Relaxed point defects in LaBiO4 (C2/c)

Each is one defect in a periodic cell, named by the atoms that it adds and removes. Nearby atoms may have rearranged, and its site needn't be the most stable one. Unless it was free, the lattice is the bulk crystal's, which may come from another functional.

One interstitial H atom (Bi8HLa8O32), relaxed in r2SCAN with the lattice free:
49
Lattice="0.6773 0.0107 8.288 -7.1057 5.8015 4.1656 -7.1451 -5.841 4.1541" pbc="T T T"
O -4.342 0.34 2.972
La -2.542 -1.612 3.054
O -0.576 0.379 3.232
O -4.07 3.346 3.492
O -6.614 2.489 4.995
O -6.245 -0.272 5.063
La -4.216 1.579 5.148
La -8.022 -4.233 5.165
O -2.324 -0.32 5.248
Bi -8.086 0.902 5.159
O -5.747 -3.321 5.474
O -9.433 2.375 5.54
H -6.867 2.901 5.871
O -4.469 3.383 6.83
O -8.203 -2.5 6.898
O -0.377 0.37 7.087
La -5.952 -1.609 7.23
Bi -2.221 -1.1 7.204
O -7.918 0.28 7.166
Bi -5.873 4.812 7.25
Bi -9.699 -1.179 7.308
O -3.994 0.349 7.328
O -11.493 0.304 7.359
O -7.329 3.362 7.417
O -3.703 -2.455 7.57
O -2.448 2.444 8.945
O -6.163 -3.312 8.989
O -9.85 2.458 8.954
O -9.591 -0.353 9.229
O -2.04 -0.367 9.155
Bi -7.649 -4.668 9.325
Bi -11.366 1.134 9.278
Bi -3.922 1.095 9.323
La -7.619 1.606 9.322
O -13.217 -0.341 9.422
O -5.692 -0.288 9.365
O -9.167 -3.353 9.631
O -5.398 2.464 9.742
O -4.028 -2.546 10.992
O -7.812 3.393 10.975
Bi -5.609 -1.24 11.347
O -11.276 0.372 11.251
La -5.593 4.266 11.346
La -9.371 -1.652 11.389
O -7.588 0.347 11.472
O -7.186 -2.548 11.755
O -12.884 -0.332 13.369
La -11.005 1.601 13.453
O -9.175 -0.438 13.61

One interstitial Na atom (Bi10La10NaO40, charge -1), relaxed in r2SCAN:
61
Lattice="-3.0086 -5.7873 8.2869 -3.0086 5.7873 8.2869 -7.7866 -5.7873 -4.1609" pbc="T T T"
O -8.373 -5.502 -1.017
O -4.355 -2.457 -0.674
O -6.73 -3.381 0.81
O -6.491 -6.128 0.904
Bi -8.317 -4.683 0.925
La -4.388 -4.239 0.906
O -2.784 -0.297 0.95
O -9.759 -3.271 1.32
O -8.453 -8.241 2.671
O -4.784 -2.416 2.671
O -8.134 -5.361 2.958
O -4.456 0.334 3.005
Bi -9.909 -6.868 3.066
Na -6.305 -3.98 3.069
La -9.962 -1.597 3.069
La -2.535 -1.608 3.084
Bi -6.243 -1.011 3.076
O -4.58 -5.367 3.174
O -7.724 -2.389 3.544
O -10.16 -3.325 4.78
O -2.754 -3.297 4.758
O -9.757 -6.165 5.044
O -6.106 -0.314 5.073
Bi -4.171 -4.744 5.156
O -2.247 -0.321 5.226
Bi -7.924 1.084 5.157
La -4.23 1.619 5.178
O -6.052 -6.154 5.29
La -8.051 -4.215 5.334
O -9.693 -0.351 5.251
O -5.727 -3.399 5.43
O -9.381 -9.115 5.486
O -11.667 -8.474 6.932
O -8.09 -2.469 6.917
O -4.405 3.319 6.91
O -11.238 -5.41 7.091
O -7.797 0.301 7.117
La -9.624 -7.433 7.249
O -4.15 -5.458 7.172
La -5.83 -1.617 7.195
Bi -9.597 -1.114 7.241
Bi -5.884 -6.871 7.254
O -3.814 0.344 7.302
O -7.669 -5.436 7.384
O -11.092 -2.463 7.567
O -3.626 -2.458 7.571
O -6.056 -3.257 8.996
La -11.319 -4.204 9.229
O -5.604 -0.203 9.196
Bi -7.548 -4.638 9.337
La -3.809 -4.178 9.307
Bi -3.841 1.067 9.32
O -9.378 -6.091 9.391
O -9.078 -3.319 9.611
O -5.282 2.502 9.697
La -9.222 -1.645 11.392
Bi -5.525 -1.299 11.355
O -11.029 -5.426 11.457
O -7.165 -2.635 11.757
O -9.469 -3.329 13.141
O -5.427 -0.238 13.461

One interstitial Na atom (Bi24La24NaO96, charge +1), relaxed in r2SCAN:
145
Lattice="-4.7779 0 -12.4478 7.4327 11.5745 0.014 7.4327 -11.5745 0.014" pbc="T T T"
O 3.282 -3.315 -11.757
O -0.419 2.483 -11.76
O 7.011 2.461 -11.749
O 3.257 8.27 -11.739
O 3.587 -6.115 -11.507
O -0.092 -0.291 -11.485
O 7.318 -0.326 -11.485
O 3.603 5.474 -11.476
Bi 1.837 -4.715 -11.358
La 5.52 -4.164 -11.399
Bi -1.902 1.121 -11.386
Bi 5.526 1.092 -11.389
La 1.821 1.624 -11.395
La 9.244 1.612 -11.389
Bi 1.777 6.887 -11.397
O 0.021 -6.123 -11.29
O -3.688 -0.318 -11.31
O 3.733 -0.33 -11.304
O 0.012 5.462 -11.311
O 0.284 -3.371 -11.158
La 5.387 7.393 -11.211
O 4.039 -9.097 -11.036
O 7.74 -3.311 -11.029
O 4.051 2.471 -11.033
O 1.617 -8.26 -9.681
O 5.323 -2.475 -9.666
O 1.613 3.321 -9.684
O -2.115 -2.447 -9.642
O 1.934 -5.473 -9.395
La 0.137 -1.62 -9.352
O -1.791 0.328 -9.423
O 5.631 0.32 -9.413
O 1.92 6.122 -9.427
La 3.849 -7.401 -9.32
La 7.558 -1.606 -9.315
Bi 3.84 -1.103 -9.327
La 3.838 4.161 -9.3
Bi 0.125 4.684 -9.336
Bi 7.558 4.671 -9.309
Bi 3.831 10.509 -9.312
O 5.761 -5.466 -9.241
O 2.055 0.318 -9.233
O 9.486 0.345 -9.217
O 5.748 6.099 -9.188
O 6.08 -8.262 -8.964
O 2.353 -2.483 -8.995
O 6.072 3.31 -8.957
O 9.799 -2.455 -8.95
O 3.658 -9.1 -7.605
O -0.064 -3.335 -7.643
O 7.368 -3.327 -7.614
O 3.645 2.448 -7.604
O 7.674 -6.12 -7.354
Bi 5.881 -4.693 -7.274
La 2.168 -4.177 -7.255
O 3.95 -0.355 -7.339
O 11.385 -0.314 -7.323
Bi 2.166 1.073 -7.253
La -1.544 1.602 -7.258
O 7.668 5.453 -7.339
La 2.168 7.403 -7.253
O 4.099 -6.122 -7.154
O 0.383 -0.356 -7.167
O 7.813 -0.313 -7.155
Bi 9.599 1.116 -7.24
La 5.876 1.603 -7.247
Bi 5.887 6.881 -7.218
O 4.093 5.456 -7.137
O 4.399 -3.334 -6.864
O 0.687 2.448 -6.9
O 8.108 2.475 -6.889
O 4.4 8.248 -6.878
O 5.695 -8.264 -5.535
O 1.98 -2.483 -5.513
O 9.4 -2.453 -5.528
O 5.686 3.315 -5.529
O 6.019 -5.474 -5.303
O 2.28 0.318 -5.272
O 9.713 0.346 -5.262
O 6.007 6.109 -5.251
La 7.928 -7.412 -5.19
Bi 4.209 -6.903 -5.184
La 4.196 -1.62 -5.155
La 11.642 -1.606 -5.163
Bi 0.494 -1.102 -5.177
Bi 7.934 -1.065 -5.18
La 7.917 4.173 -5.175
Bi 4.209 4.687 -5.168
O 2.399 -5.472 -5.114
O -1.296 0.322 -5.093
O 6.125 0.329 -5.083
O 2.414 6.123 -5.078
O 6.448 -2.447 -4.862
O 2.72 3.324 -4.82
O 10.15 3.316 -4.811
O 6.443 9.101 -4.825
O 0.285 2.471 -3.472
O 7.728 2.477 -3.457
O 4.025 8.265 -3.463
La 6.376 -4.18 -3.277
O 4.045 -3.368 -3.345
O 4.311 -6.121 -3.217
Bi 2.493 -4.714 -3.152
O 0.601 -0.329 -3.201
O 8.022 -0.319 -3.196
O 4.322 5.464 -3.194
Bi 6.241 -10.48 -3.103
Bi 9.989 -4.685 -3.094
Bi 6.238 1.121 -3.12
La 2.514 1.625 -3.112
La 9.954 1.613 -3.089
La 6.246 7.412 -3.094
O 8.161 -6.098 -3.015
O 4.426 -0.292 -3.021
O 11.88 -0.325 -2.994
O 8.176 5.46 -2.987
O 8.508 -3.303 -2.752
O 4.754 2.483 -2.747
O 12.188 2.463 -2.732
O 8.482 8.261 -2.738
O 6.015 -2.405 -1.463
O 2.316 3.343 -1.398
O 9.757 3.345 -1.379
O 6.045 9.119 -1.38
O 10.053 -5.447 -1.118
O 13.784 0.335 -1.108
O 6.344 0.369 -1.132
O 10.114 6.181 -1.107
La 4.555 -7.422 -1.03
Bi 8.261 -6.866 -1.045
Na 4.547 -4.005 -1.031
La 0.848 -1.604 -1.032
La 8.262 -1.603 -1.024
Bi 11.987 -1.091 -1.016
Bi 4.555 -0.995 -1.028
La 4.557 4.181 -1.029
Bi 8.282 4.71 -1
O 6.425 -5.394 -0.94
O 10.193 0.336 -0.923
O 2.769 0.371 -0.926
O 6.491 6.128 -0.926
O 6.786 -8.229 -0.665
O 10.498 -2.455 -0.662
O 6.796 3.343 -0.659
O 3.093 -2.401 -0.588

One interstitial H atom (Bi10HLa10O40, charge -1), loosely relaxed in r2SCAN:
61
Lattice="-3.0086 -5.7873 8.2869 -3.0086 5.7873 8.2869 -7.7866 -5.7873 -4.1609" pbc="T T T"
O -8.412 -5.69 -1.224
O -4.386 -2.434 -0.701
O -6.293 -6.15 0.86
Bi -8.44 -4.691 0.927
O -6.737 -3.114 0.859
O -2.833 -0.307 0.915
La -4.537 -4.177 1.017
H -7.074 -2.826 1.765
O -8.508 -8.277 2.728
O -4.731 -2.414 2.752
O -8.224 -5.54 3.049
O -4.42 0.404 3.008
Bi -9.97 -6.867 3.088
La -9.983 -1.587 3.074
La -2.487 -1.602 3.111
Bi -6.16 -0.984 3.13
O -7.633 -2.454 3.237
O -10.146 -3.296 4.82
O -2.713 -3.33 4.817
O -9.884 -6.101 5.102
La -7.916 -4.16 5.097
O -6.106 -0.301 5.109
O -6.002 -6.086 5.235
Bi -4.216 -4.668 5.155
O -9.56 -0.333 5.215
Bi -7.904 1.133 5.19
La -4.228 1.661 5.226
O -2.526 -0.393 5.28
O -5.702 -3.299 5.524
O -9.429 -9.114 5.607
O -2.143 2.581 5.624
O -8.088 -2.451 6.813
O -4.45 3.364 6.957
O -4.114 -5.431 7.142
O -7.728 0.383 7.144
La -9.596 -7.341 7.225
Bi -5.927 -6.838 7.221
O -11.53 -5.49 7.17
Bi -9.601 -1.12 7.216
O -7.696 -5.41 7.286
La -5.882 -1.579 7.255
O -3.987 0.364 7.391
O -11.048 -2.54 7.625
O -3.66 -2.442 7.656
O -6.068 -3.304 8.954
Bi -7.568 -4.657 9.291
La -11.288 -4.185 9.319
La -3.849 -4.2 9.32
O -9.315 -6.076 9.397
O -5.624 -0.35 9.445
Bi -3.836 1.1 9.357
O -9.056 -3.306 9.656
O -5.336 2.445 9.714
O -4.044 -2.525 11.129
La -9.285 -1.559 11.314
Bi -5.538 -1.121 11.412
O -10.956 -5.421 11.477
O -7.334 0.357 11.47
O -7.061 -2.44 11.728
O -9.466 -3.262 13.082
O -5.451 -0.309 13.373

One interstitial H atom (Bi24HLa24O96, charge +1), loosely relaxed in r2SCAN:
145
Lattice="-4.7779 0 -12.4478 7.4327 11.5745 0.014 7.4327 -11.5745 0.014" pbc="T T T"
O 3.31 -3.318 -11.755
O -0.423 2.468 -11.755
O 3.293 8.264 -11.76
O 7.041 2.462 -11.724
O 3.583 -6.126 -11.472
O -0.111 -0.324 -11.5
O 7.331 -0.328 -11.478
O 3.605 5.465 -11.49
Bi 1.825 -4.678 -11.418
La 5.541 -4.175 -11.391
Bi -1.908 1.1 -11.41
Bi 5.538 1.102 -11.385
La 1.82 1.614 -11.401
La 9.252 1.569 -11.411
Bi 1.819 6.886 -11.398
La 5.516 7.421 -11.425
O 0.006 -6.116 -11.334
O -3.693 -0.329 -11.336
O 3.752 -0.324 -11.299
O 0.029 5.461 -11.306
O 4.026 -9.112 -11.014
O 0.331 -3.332 -11.043
O 7.767 -3.321 -11.024
O 4.056 2.473 -11.027
O -2.091 -2.464 -9.704
O 5.337 -2.463 -9.676
O 1.614 3.32 -9.685
O 1.877 -5.481 -9.439
O -1.804 0.326 -9.435
O 5.652 0.337 -9.408
O 8.935 3.299 -9.405
O 1.923 6.119 -9.416
La 3.895 -7.396 -9.309
La 0.139 -1.606 -9.336
La 7.567 -1.612 -9.312
Bi 3.851 -1.098 -9.322
La 3.826 4.186 -9.316
Bi 0.141 4.698 -9.328
Bi 7.462 4.844 -9.324
Bi 3.854 10.467 -9.347
O 5.77 -5.465 -9.221
O 2.067 0.327 -9.232
O 9.511 0.32 -9.221
O 5.732 6.191 -9.215
O 6.087 -8.247 -8.958
O 2.368 -2.473 -8.972
O 9.801 -2.465 -8.949
O 6.081 3.381 -8.945
H 8.643 2.911 -8.464
O 3.66 -9.147 -7.644
O -0.071 -3.313 -7.615
O 7.364 -3.32 -7.596
O 3.662 2.461 -7.613
O 7.671 -6.115 -7.335
O 11.414 -0.37 -7.327
O 3.968 -0.326 -7.346
Bi 2.173 1.093 -7.253
La -1.529 1.605 -7.265
La 5.882 1.614 -7.257
O 7.645 5.49 -7.323
O 4.089 -6.124 -7.16
Bi 5.882 -4.692 -7.242
La 2.168 -4.172 -7.25
O 0.381 -0.329 -7.167
Bi 9.671 0.998 -7.21
Bi 5.867 6.919 -7.201
La 2.159 7.399 -7.244
O 7.846 -0.327 -7.125
O 8.212 2.481 -7.135
O 4.106 5.471 -7.142
O 4.396 -3.326 -6.889
O 0.694 2.466 -6.896
O 4.381 8.274 -6.875
O 5.709 3.328 -5.553
O 5.685 -8.26 -5.539
O 1.967 -2.468 -5.544
O 9.401 -2.464 -5.513
O 5.985 -5.464 -5.266
O 2.275 0.325 -5.276
La 7.919 -7.401 -5.166
Bi 4.201 -6.892 -5.18
La 4.196 -1.611 -5.176
Bi 0.482 -1.098 -5.189
O 9.726 0.321 -5.224
La 7.932 4.183 -5.175
Bi 4.211 4.688 -5.169
O 5.993 6.118 -5.241
O 2.409 -5.467 -5.094
La 11.639 -1.617 -5.128
Bi 7.91 -1.11 -5.149
O -1.305 0.326 -5.093
O 6.145 0.338 -5.089
O 2.411 6.111 -5.08
O 6.423 -2.471 -4.807
O 2.727 3.318 -4.827
O 10.143 3.31 -4.832
O 6.437 9.101 -4.815
O 4.001 -3.328 -3.468
O 0.288 2.472 -3.454
O 7.728 2.458 -3.502
O 4.001 8.246 -3.447
O 4.301 -6.127 -3.201
O 0.594 -0.327 -3.212
O 8.027 -0.328 -3.184
O 4.303 5.451 -3.189
Bi 6.242 -10.481 -3.102
Bi 2.517 -4.697 -3.117
Bi 9.947 -4.699 -3.087
La 6.23 -4.179 -3.095
Bi 6.239 1.101 -3.104
La 2.525 1.613 -3.11
La 9.958 1.617 -3.078
La 6.234 7.394 -3.084
O 8.158 -6.125 -2.993
O 4.455 -0.323 -3.014
O 11.889 -0.324 -2.981
O 8.16 5.446 -3.011
O 4.76 2.475 -2.755
O 8.465 -3.326 -2.735
O 12.193 2.466 -2.727
O 8.469 8.246 -2.741
O 6.042 -2.464 -1.378
O 2.319 3.313 -1.376
O 9.754 3.32 -1.372
O 6.042 9.114 -1.382
O 10.053 -5.464 -1.103
La 0.846 -1.608 -1.055
O 6.351 0.338 -1.124
O 13.793 0.333 -1.102
O 10.057 6.114 -1.123
La 4.553 -7.409 -1.037
Bi 8.273 -6.888 -1.014
La 8.278 -1.609 -1.022
Bi 4.563 -1.085 -1.032
Bi 11.992 -1.095 -1.005
La 4.557 4.174 -1.025
Bi 8.272 4.696 -1.022
O 6.48 -5.463 -0.931
O 2.774 0.338 -0.943
O 10.211 0.337 -0.916
O 6.485 6.115 -0.928
O 3.077 -2.455 -0.685
O 10.507 -2.462 -0.653
O 6.793 3.319 -0.674
O 6.785 -8.244 -0.605

One interstitial Li atom (Bi10La10LiO40, charge -1), relaxed in r2SCAN:
61
Lattice="-3.0086 -5.7873 8.2869 -3.0086 5.7873 8.2869 -7.7866 -5.7873 -4.1609" pbc="T T T"
O -8.34 -5.468 -0.972
O -4.379 -2.441 -0.636
O -6.774 -3.284 0.729
O -6.481 -6.09 0.938
Bi -8.283 -4.642 0.984
La -4.576 -4.19 1.014
O -2.781 -0.292 0.967
O -8.448 -8.235 2.68
O -4.738 -2.434 2.727
O -8.192 -5.402 2.971
O -4.479 0.321 3.015
Bi -9.922 -6.867 3.063
La -9.973 -1.585 3.055
La -2.517 -1.501 3.103
Bi -6.245 -1.106 3.07
O -7.743 -2.458 3.457
O -2.712 -3.359 4.64
O -10.152 -3.325 4.753
O -9.808 -6.129 5.05
O -6.138 -0.353 5.074
Bi -4.213 -4.717 5.211
La -7.916 -4.165 5.163
O -2.257 -0.296 5.239
Bi -7.918 1.06 5.163
La -4.273 1.594 5.184
O -6.032 -6.128 5.282
O -9.699 -0.35 5.254
O -1.999 2.535 5.424
O -9.356 -9.106 5.467
O -5.678 -3.326 5.574
O -11.612 -8.474 6.879
O -8.088 -2.46 6.876
O -4.436 3.304 6.954
O -11.453 -5.338 7.118
O -7.818 0.319 7.149
La -9.617 -7.387 7.214
O -4.17 -5.476 7.201
Bi -5.909 -6.865 7.27
La -5.857 -1.583 7.272
Bi -9.587 -1.106 7.258
O -3.869 0.313 7.286
O -7.632 -5.395 7.358
O -3.613 -2.479 7.546
O -11.092 -2.436 7.606
O -6.047 -3.243 9.076
Bi -7.548 -4.642 9.345
La -11.256 -4.195 9.312
La -3.776 -4.19 9.309
O -5.608 -0.2 9.289
Bi -3.833 1.073 9.275
O -9.355 -6.088 9.391
O -9.055 -3.283 9.604
O -5.332 2.432 9.852
La -9.229 -1.598 11.405
Bi -5.528 -1.433 11.384
Li -5.525 1.293 11.387
O -11.02 -5.468 11.464
O -7.384 0.449 11.494
O -7.23 -2.676 11.759
O -9.486 -3.323 13.145
O -5.451 -0.213 13.476

One interstitial Li atom (Bi24La24LiO96, charge +1), loosely relaxed in r2SCAN:
145
Lattice="-4.7779 0 -12.4478 7.4327 11.5745 0.014 7.4327 -11.5745 0.014" pbc="T T T"
O 3.282 -3.323 -11.754
O -0.42 2.477 -11.742
O 7 2.457 -11.75
O 3.283 8.236 -11.739
O 3.584 -6.114 -11.491
O -0.097 -0.317 -11.453
O 7.304 -0.342 -11.486
O 3.601 5.457 -11.479
Bi 1.794 -4.691 -11.408
La 5.517 -4.187 -11.392
Bi -1.913 1.123 -11.374
Bi 5.515 1.091 -11.397
La 1.81 1.614 -11.386
La 9.225 1.62 -11.362
Bi 1.797 6.86 -11.389
La 5.526 7.406 -11.419
O 0.008 -6.111 -11.319
O -3.721 -0.315 -11.282
O 3.72 -0.329 -11.316
O 0.018 5.444 -11.311
O 0.307 -3.307 -11.083
O 4.026 -9.098 -11.023
O 7.758 -3.331 -11.032
O 4.039 2.468 -11.041
O 1.6 -8.245 -9.68
O -2.109 -2.458 -9.729
O 5.325 -2.469 -9.689
O 1.614 3.31 -9.677
O 1.9 -5.445 -9.423
O -1.806 0.326 -9.415
O 5.628 0.324 -9.425
O 1.91 6.101 -9.414
La 3.834 -7.396 -9.32
La 0.125 -1.623 -9.314
La 7.554 -1.623 -9.312
Bi 3.837 -1.103 -9.344
La 3.845 4.176 -9.315
Bi 0.123 4.672 -9.33
Bi 7.55 4.702 -9.325
Bi 3.84 10.472 -9.301
O 5.776 -5.474 -9.229
O 2.054 0.322 -9.232
O 9.48 0.321 -9.198
O 5.77 6.13 -9.236
O 6.069 -8.268 -8.96
O 2.357 -2.468 -8.957
O 6.075 3.325 -8.961
O 9.79 -2.473 -8.947
O 3.647 -9.115 -7.598
O -0.066 -3.328 -7.601
O 7.364 -3.337 -7.599
O 3.646 2.462 -7.61
O 3.966 -0.325 -7.371
O 7.67 -6.136 -7.333
O 11.391 -0.336 -7.313
Bi 2.161 1.096 -7.258
La -1.548 1.599 -7.255
La 5.879 1.613 -7.263
O 7.662 5.45 -7.34
La 2.171 7.385 -7.252
O 4.092 -6.131 -7.164
Bi 5.892 -4.721 -7.248
La 2.158 -4.182 -7.249
O 0.373 -0.338 -7.162
Bi 9.6 1.087 -7.226
O 4.097 5.451 -7.151
Bi 5.883 6.87 -7.242
O 7.798 -0.343 -7.134
O 4.403 -3.347 -6.923
O 8.109 2.448 -6.881
O 0.678 2.461 -6.897
O 4.406 8.25 -6.9
O 5.695 -8.284 -5.526
O 2.009 -2.454 -5.483
O 9.42 -2.487 -5.52
O 5.675 3.303 -5.529
O 5.977 -5.481 -5.266
La 4.275 -1.607 -5.3
O 2.279 0.327 -5.287
O 9.708 0.309 -5.251
O 5.994 6.108 -5.26
La 7.924 -7.414 -5.158
Bi 4.203 -6.927 -5.205
La 11.651 -1.634 -5.157
Bi 0.501 -1.094 -5.181
Bi 7.941 -1.121 -5.17
La 7.902 4.149 -5.183
Bi 4.201 4.683 -5.169
O 2.384 -5.524 -5.12
O -1.281 0.309 -5.072
O 6.094 0.298 -5.078
O 2.416 6.104 -5.081
O 6.452 -2.49 -4.825
O 2.719 3.311 -4.804
O 10.147 3.293 -4.81
O 6.46 9.098 -4.799
O 3.952 -3.393 -3.523
O 0.287 2.439 -3.461
O 7.711 2.444 -3.464
O 4.021 8.232 -3.458
O 4.295 -6.169 -3.215
O 0.644 -0.384 -3.173
O 8 -0.346 -3.195
O 4.318 5.448 -3.191
Bi 6.242 -10.499 -3.081
Bi 2.506 -4.837 -3.132
Bi 9.957 -4.701 -3.089
La 6.225 -4.186 -3.099
Bi 6.231 1.081 -3.131
La 2.507 1.58 -3.093
La 9.947 1.597 -3.092
La 6.263 7.403 -3.1
O 8.157 -6.122 -2.999
O 4.265 -0.479 -2.997
O 11.882 -0.345 -2.991
O 8.142 5.431 -2.992
Li 2.768 -2.16 -2.812
O 1.153 -3.302 -2.74
O 8.464 -3.334 -2.744
O 4.737 2.411 -2.739
O 12.184 2.439 -2.724
O 6.02 -2.464 -1.389
O 2.317 3.316 -1.387
O 9.743 3.308 -1.384
O 6.009 9.094 -1.38
O 10.057 -5.468 -1.111
O 6.309 0.331 -1.147
O 13.764 0.315 -1.09
O 10.062 6.077 -1.108
La 4.558 -7.421 -1.025
Bi 8.264 -6.888 -1.021
La 8.264 -1.632 -1.026
Bi 4.577 -1.057 -0.973
Bi 11.953 -1.106 -1.013
La 4.544 4.169 -1.03
Bi 8.26 4.666 -0.995
O 6.469 -5.463 -0.939
La 0.713 -1.579 -0.897
O 10.184 0.319 -0.928
O 2.773 0.351 -0.882
O 6.496 6.111 -0.928
O 3.028 -2.418 -0.837
O 6.784 -8.26 -0.657
O 10.485 -2.484 -0.662
O 6.77 3.308 -0.663

One interstitial Cl atom (Bi10ClLa10O40, charge -1), relaxed in r2SCAN:
61
Lattice="-3.0086 -5.7873 8.2869 -3.0086 5.7873 8.2869 -7.7866 -5.7873 -4.1609" pbc="T T T"
O -8.422 -5.498 -1.006
O -4.35 -2.477 -0.711
O -6.813 -3.375 0.46
O -6.536 -6.163 0.874
O -2.767 -0.306 0.928
Bi -8.297 -4.714 0.968
La -4.512 -4.191 0.971
O -9.726 -3.292 1.354
O -4.698 -2.255 2.547
O -8.471 -8.249 2.702
Bi -10.023 -6.911 3.027
O -8.466 -5.499 2.961
O -4.48 0.423 2.987
Cl -6.238 -4.443 3.081
La -9.95 -1.595 3.101
La -2.516 -1.595 3.074
Bi -6.234 -1.005 3.089
O -7.769 -2.254 3.635
O -10.16 -3.333 4.808
O -2.741 -3.287 4.83
O -9.902 -6.149 5.071
O -6.088 -0.276 5.083
Bi -4.171 -4.711 5.208
La -7.957 -4.189 5.201
O -9.709 -0.306 5.25
O -2.377 -0.32 5.174
Bi -7.9 1.125 5.177
La -4.19 1.625 5.166
O -5.939 -6.158 5.301
O -9.403 -9.1 5.494
O -5.658 -3.366 5.699
O -8.12 -2.482 6.89
O -4.379 3.296 6.911
O -11.487 -5.473 7.148
O -7.808 0.313 7.137
La -9.586 -7.382 7.215
O -4.049 -5.494 7.183
La -5.891 -1.592 7.249
Bi -9.622 -1.124 7.199
Bi -5.858 -6.908 7.263
O -7.665 -5.47 7.324
O -3.992 0.317 7.312
O -11.1 -2.497 7.55
O -3.674 -2.506 7.603
O -6.077 -3.315 8.965
Bi -7.581 -4.663 9.286
La -11.29 -4.168 9.296
La -3.848 -4.192 9.314
Bi -3.845 1.056 9.31
O -9.393 -6.067 9.381
O -5.587 -0.358 9.393
O -9.051 -3.282 9.639
O -5.316 2.456 9.649
O -4.022 -2.505 11.025
La -9.246 -1.601 11.377
Bi -5.459 -1.12 11.437
O -10.995 -5.366 11.477
O -7.01 0.301 11.501
O -7.012 -2.454 11.764
O -9.437 -3.282 13.111
O -5.323 -0.319 13.452

One interstitial Cl atom (Bi10ClLa10O40, charge +1), loosely relaxed in r2SCAN:
61
Lattice="-3.0086 -5.7873 8.2869 -3.0086 5.7873 8.2869 -7.7866 -5.7873 -4.1609" pbc="T T T"
O -8.385 -5.52 -1.011
O -4.351 -2.502 -0.783
O -6.829 -3.388 0.494
O -6.523 -6.134 0.925
La -4.52 -4.163 0.924
O -2.761 -0.249 0.922
Bi -8.303 -4.754 0.966
O -9.71 -3.315 1.396
O -4.641 -2.127 2.372
O -8.504 -8.292 2.718
O -8.332 -5.52 2.994
Bi -6.104 -0.855 3.011
O -4.423 0.514 2.969
Bi -9.984 -6.893 3.07
La -9.958 -1.654 3.079
La -2.474 -1.588 3.064
Cl -6.234 -3.962 3.206
O -7.364 -2.667 3.334
O -10.108 -3.328 4.784
O -2.792 -3.311 4.769
O -6.095 -0.356 5.05
O -9.889 -6.133 5.1
O -2.336 -0.322 5.218
Bi -7.931 1.067 5.176
La -4.176 1.631 5.186
O -5.971 -6.174 5.339
Bi -4.196 -4.726 5.27
O -9.649 -0.389 5.251
La -7.997 -4.311 5.356
O -9.407 -9.138 5.506
O -5.706 -3.451 5.851
O -8.109 -2.516 6.924
O -4.358 3.297 6.902
O -11.57 -5.442 7.133
O -7.787 0.282 7.139
La -9.624 -7.412 7.235
O -3.984 -5.552 7.209
Bi -9.595 -1.139 7.242
Bi -5.853 -6.927 7.301
La -5.869 -1.583 7.259
O -3.974 0.324 7.344
O -7.686 -5.51 7.369
O -11.078 -2.517 7.553
O -3.653 -2.479 7.608
O -6.06 -3.232 9.014
O -9.396 -5.981 9.341
Bi -7.563 -4.572 9.254
La -11.323 -4.162 9.292
La -3.85 -4.185 9.314
Bi -3.841 1.108 9.311
O -5.689 -0.276 9.425
O -5.305 2.515 9.589
O -9.08 -3.257 9.652
O -4.067 -2.462 11.012
La -9.29 -1.61 11.407
Bi -5.538 -1.092 11.369
O -11.033 -5.591 11.475
O -7.42 0.393 11.517
O -7.044 -2.408 11.78
O -9.447 -3.394 13.035
O -5.445 -0.332 13.358

One interstitial Cl atom (Bi10ClLa10O40, charge +3), loosely relaxed in r2SCAN:
61
Lattice="-3.0086 -5.7873 8.2869 -3.0086 5.7873 8.2869 -7.7866 -5.7873 -4.1609" pbc="T T T"
O -8.468 -5.57 -0.996
O -4.319 -2.523 -0.809
O -6.729 -3.402 0.388
La -4.484 -4.241 0.761
O -6.51 -6.157 0.852
Bi -8.245 -4.685 0.917
O -2.815 -0.376 0.938
O -9.712 -3.279 1.283
O -8.465 -8.168 2.672
O -4.95 -2.504 2.919
O -7.787 -5.195 2.976
O -4.411 0.297 2.989
Bi -10.066 -6.993 3.099
Cl -6.141 -3.854 3.087
La -9.944 -1.64 3.063
La -2.502 -1.627 3.117
Bi -6.279 -0.794 3.084
O -4.793 -5.028 3.198
O -7.564 -2.439 3.252
O -10.13 -3.313 4.789
O -2.762 -3.285 4.858
O -9.783 -6.097 4.968
O -6.161 -0.309 5.091
O -9.664 -0.36 5.248
Bi -7.932 1.135 5.183
La -4.187 1.621 5.203
O -5.898 -6.136 5.317
Bi -4.199 -4.665 5.348
La -7.972 -4.23 5.323
O -9.422 -9.082 5.418
O -2.215 -0.277 5.365
O -5.727 -3.381 5.777
O -11.734 -8.364 6.868
O -4.353 3.258 6.924
O -8.141 -2.532 6.957
O -11.449 -5.526 7.091
O -7.789 0.263 7.098
La -9.538 -7.398 7.164
O -3.982 -5.566 7.228
Bi -9.636 -1.16 7.201
Bi -5.835 -6.938 7.262
O -7.656 -5.512 7.335
La -5.929 -1.614 7.314
O -4.04 0.277 7.389
O -11.127 -2.535 7.531
O -3.722 -2.564 7.602
O -6.049 -3.314 9.052
Bi -7.548 -4.668 9.271
La -3.837 -4.277 9.331
La -11.29 -4.167 9.252
Bi -3.846 1.129 9.321
O -9.334 -6.102 9.36
O -5.735 -0.306 9.537
O -9.063 -3.363 9.707
O -5.353 2.476 9.675
La -9.264 -1.598 11.368
Bi -5.392 -1.242 11.374
O -11.103 -5.423 11.463
O -7.039 -2.349 11.781
O -9.42 -3.355 13.032
O -5.523 -0.27 13.25
